Relaxed structures: P63/mmc V2AlC(0001) on Pm-3m LaSn3(111)

16 cells of V2AlC(0001) on 3 of LaSn3(111), with [2-1-10] along [1-21]; the film is strained by +1.7% and +1.7% in the plane and −1.1% along its normal. The learned potential PET-MAD placed the film on the substrate, for up to three pairs of terminations. DFT then relaxed up to 6 Å on each side of the interface, with the rest of the substrate held and the rest of the film rigid, and the same atoms of each slab alone.

The interface (32 Al, 32 C, 15 La, 45 Sn and 64 V atoms), relaxed in r2SCAN+rVV10:
188
Lattice="0 11.7114 0 -10.1424 -5.8557 0 0 0 38.4" pbc="T T F"
Sn -8.3 -4.789 6.977
Sn -6.764 -2.137 6.985
Sn -8.617 1.071 6.985
Sn -4.919 1.067 6.977
Sn -1.856 1.071 6.985
Sn -3.383 3.719 6.985
Sn -5.237 6.927 6.985
Sn -1.538 6.923 6.977
Sn -0.002 9.574 6.985
La -3.383 -1.95 7.161
La -6.764 3.905 7.161
La -0.003 3.905 7.161
Sn -8.394 -2.965 9.711
Sn -5.142 -2.964 9.705
Sn -3.386 0.086 9.702
Sn -8.523 2.891 9.705
Sn -5.013 2.891 9.711
Sn -1.761 2.891 9.705
Sn -6.767 5.942 9.702
Sn -0.005 5.942 9.702
Sn -1.633 8.747 9.711
La -6.77 0 9.793
La -0.008 0 9.793
La -3.389 5.855 9.793
La -6.762 -3.904 12.462
Sn -8.452 -0.976 12.462
Sn -5.071 -0.976 12.462
Sn -1.69 -0.976 12.462
Sn -6.762 1.952 12.462
La -3.381 1.952 12.462
Sn 0 1.952 12.462
Sn -8.452 4.88 12.462
Sn -5.071 4.88 12.462
Sn -1.69 4.88 12.462
Sn -3.381 7.808 12.462
La 0 7.808 12.462
Sn -8.495 -4.887 15.148
Sn -6.785 -1.933 15.078
Sn -8.428 0.959 15.15
Sn -5.113 0.977 15.067
Sn -1.667 0.964 15.084
Sn -3.398 3.941 15.146
Sn -5.039 6.809 15.084
Sn -1.714 6.823 15.081
Sn -0.009 9.784 15.082
La -3.394 -1.944 15.278
La -6.784 3.907 15.321
La -0.015 3.915 15.321
La -6.716 -0.019 17.716
La -3.38 5.895 17.735
La -0.047 11.674 17.732
Sn -3.397 -0.221 18.215
Sn -4.886 8.864 18.208
Sn -1.856 8.886 18.205
Sn -8.614 -3.142 18.29
Sn -9.872 -0.091 18.296
Sn -8.386 2.719 18.287
Sn -4.939 3.091 18.283
Sn -1.749 3.169 18.295
Sn -6.979 5.822 18.29
V -8.407 -1.898 20.615
V -5.848 -0.548 20.639
V -8.433 0.965 20.574
V -3.327 0.987 20.577
V -5.959 2.389 20.619
V -0.762 2.356 20.616
V -3.365 3.868 20.577
V -8.415 3.952 20.625
V -5.835 5.299 20.622
V -0.895 5.322 20.621
V -8.415 6.804 20.575
V -3.342 6.854 20.648
V -0.799 8.236 20.565
V -5.924 8.266 20.578
V -3.355 9.733 20.631
V -0.862 11.19 20.649
C -5.035 0.951 21.649
C -10.094 -4.937 21.695
C -7.598 -3.425 21.667
C -10.116 -1.978 21.651
C -5.043 -2.003 21.697
C -7.559 -0.479 21.684
C -2.532 -0.501 21.697
C -10.12 0.928 21.67
C -7.615 2.436 21.697
C -2.486 2.425 21.674
C -5.047 3.837 21.697
C -10.117 3.872 21.652
C -2.549 5.342 21.691
C -7.546 5.366 21.701
C -5.048 6.811 21.658
C -2.486 8.286 21.696
V -9.267 -3.44 22.789
V -6.739 -1.978 22.794
V -9.27 -0.513 22.789
V -4.201 -0.504 22.796
V -6.742 0.955 22.79
V -1.663 0.956 22.797
V -9.284 2.413 22.782
V -4.195 2.402 22.782
V -6.733 3.878 22.809
V -1.666 3.876 22.79
V -9.262 5.345 22.797
V -4.202 5.331 22.794
V -6.73 6.819 22.783
V -1.659 6.806 22.794
V -4.207 8.266 22.796
V -1.655 9.727 22.793
Al -8.426 -1.98 24.933
Al -5.891 -0.516 24.933
Al -8.426 0.948 24.933
Al -3.355 0.948 24.933
Al -5.891 2.412 24.933
Al -0.82 2.412 24.933
Al -8.426 3.876 24.933
Al -3.355 3.876 24.933
Al -5.891 5.34 24.933
Al -0.82 5.34 24.933
Al -8.426 6.804 24.933
Al -3.355 6.804 24.933
Al -5.891 8.268 24.933
Al -0.82 8.268 24.933
Al -3.355 9.732 24.933
Al -0.82 11.195 24.933
V -9.273 -3.442 27.068
V -6.737 -1.978 27.068
V -9.273 -0.514 27.068
V -4.202 -0.514 27.068
V -6.737 0.95 27.068
V -1.666 0.95 27.068
V -9.273 2.414 27.068
V -4.202 2.414 27.068
V -6.737 3.878 27.068
V -1.666 3.878 27.068
V -9.273 5.342 27.068
V -4.202 5.342 27.068
V -6.737 6.806 27.068
V -1.666 6.806 27.068
V -4.202 8.27 27.068
V -1.666 9.734 27.068
C -10.117 -4.904 28.178
C -7.582 -3.441 28.178
C -10.117 -1.977 28.178
C -5.046 -1.977 28.178
C -7.582 -0.513 28.178
C -2.511 -0.513 28.178
C -10.117 0.951 28.178
C -5.046 0.951 28.178
C -7.582 2.415 28.178
C -2.511 2.415 28.178
C -10.117 3.879 28.178
C -5.046 3.879 28.178
C -7.582 5.343 28.178
C -2.511 5.343 28.178
C -5.046 6.807 28.178
C -2.511 8.271 28.178
V -8.427 -1.978 29.281
V -5.891 -0.514 29.281
V -3.356 0.95 29.281
V -8.427 0.95 29.281
V -5.891 2.414 29.281
V -0.82 2.414 29.281
V -8.427 3.878 29.281
V -3.356 3.878 29.281
V -5.891 5.342 29.281
V -0.82 5.342 29.281
V -8.427 6.806 29.281
V -3.356 6.806 29.281
V -5.891 8.27 29.281
V -0.82 8.27 29.281
V -3.356 9.733 29.281
V -0.82 11.197 29.281
Al -9.267 -3.439 31.47
Al -6.731 -1.975 31.47
Al -9.267 -0.511 31.47
Al -4.195 -0.511 31.47
Al -6.731 0.953 31.47
Al -1.66 0.953 31.47
Al -9.267 2.417 31.47
Al -4.195 2.417 31.47
Al -6.731 3.881 31.47
Al -1.66 3.881 31.47
Al -9.267 5.345 31.47
Al -4.195 5.345 31.47
Al -6.731 6.809 31.47
Al -1.66 6.809 31.47
Al -4.195 8.273 31.47
Al -1.66 9.737 31.47

The strained slab of P63/mmc V2AlC(0001) alone (32 Al, 32 C and 64 V atoms), relaxed in r2SCAN+rVV10:
128
Lattice="0 11.7114 0 -10.1424 -5.8557 0 0 0 24" pbc="T T F"
V -8.419 -1.979 6.575
V -5.884 -0.515 6.575
V -8.42 0.949 6.575
V -3.348 0.949 6.575
V -5.884 2.413 6.575
V -0.813 2.413 6.575
V -8.419 3.877 6.575
V -3.348 3.877 6.575
V -5.884 5.341 6.575
V -0.813 5.341 6.575
V -8.42 6.805 6.575
V -3.348 6.804 6.575
V -5.884 8.268 6.575
V -0.813 8.268 6.575
V -3.348 9.732 6.575
V -0.813 11.196 6.575
C -10.111 -4.909 7.59
C -7.575 -3.445 7.59
C -10.111 -1.981 7.59
C -5.04 -1.981 7.59
C -7.575 -0.517 7.59
C -2.504 -0.517 7.59
C -10.111 0.947 7.59
C -5.04 0.947 7.59
C -7.575 2.411 7.59
C -2.504 2.411 7.59
C -10.111 3.874 7.59
C -5.04 3.875 7.59
C -7.575 5.338 7.59
C -2.504 5.338 7.59
C -5.04 6.802 7.59
C -2.504 8.266 7.59
V -9.267 -3.448 8.726
V -6.732 -1.984 8.726
V -9.267 -0.52 8.726
V -4.196 -0.52 8.726
V -6.732 0.944 8.726
V -1.66 0.944 8.726
V -9.267 2.408 8.726
V -4.196 2.408 8.726
V -6.732 3.872 8.726
V -1.66 3.872 8.726
V -9.267 5.336 8.726
V -4.196 5.336 8.726
V -6.732 6.8 8.726
V -1.66 6.8 8.726
V -4.196 8.264 8.726
V -1.66 9.728 8.726
Al -8.42 -1.983 10.874
Al -5.885 -0.519 10.874
Al -8.42 0.945 10.874
Al -3.349 0.945 10.874
Al -5.885 2.409 10.874
Al -0.814 2.409 10.874
Al -8.42 3.872 10.874
Al -3.349 3.873 10.874
Al -5.885 5.337 10.874
Al -0.814 5.337 10.874
Al -8.42 6.8 10.874
Al -3.349 6.8 10.874
Al -5.885 8.264 10.874
Al -0.814 8.264 10.874
Al -3.349 9.728 10.874
Al -0.814 11.192 10.874
V -9.267 -3.445 13.009
V -6.731 -1.981 13.009
V -9.267 -0.517 13.009
V -4.196 -0.517 13.009
V -6.731 0.947 13.009
V -1.66 0.947 13.009
V -9.267 2.411 13.009
V -4.196 2.411 13.009
V -6.731 3.875 13.009
V -1.66 3.875 13.009
V -9.267 5.339 13.009
V -4.196 5.339 13.009
V -6.731 6.803 13.009
V -1.66 6.803 13.009
V -4.196 8.266 13.009
V -1.66 9.73 13.009
C -10.111 -4.908 14.119
C -7.576 -3.444 14.119
C -10.111 -1.98 14.119
C -5.04 -1.98 14.119
C -7.576 -0.516 14.119
C -2.505 -0.516 14.119
C -10.111 0.948 14.119
C -5.04 0.948 14.119
C -7.576 2.412 14.119
C -2.505 2.412 14.119
C -10.111 3.876 14.119
C -5.04 3.876 14.119
C -7.576 5.34 14.119
C -2.505 5.34 14.119
C -5.04 6.804 14.119
C -2.505 8.268 14.119
V -8.421 -1.981 15.223
V -5.885 -0.517 15.223
V -8.421 0.947 15.223
V -3.35 0.947 15.223
V -5.885 2.411 15.223
V -0.814 2.411 15.223
V -8.421 3.875 15.223
V -3.35 3.874 15.223
V -5.885 5.338 15.223
V -0.814 5.338 15.223
V -8.421 6.802 15.223
V -3.35 6.802 15.223
V -5.885 8.266 15.223
V -0.814 8.266 15.223
V -3.35 9.73 15.223
V -0.814 11.194 15.223
Al -9.261 -3.442 17.411
Al -6.725 -1.978 17.411
Al -9.261 -0.514 17.411
Al -4.189 -0.514 17.411
Al -6.725 0.95 17.411
Al -1.654 0.95 17.411
Al -9.261 2.414 17.411
Al -4.189 2.414 17.411
Al -6.725 3.878 17.411
Al -1.654 3.878 17.411
Al -9.261 5.342 17.411
Al -4.189 5.342 17.411
Al -6.725 6.806 17.411
Al -1.654 6.806 17.411
Al -4.189 8.269 17.411
Al -1.654 9.733 17.411
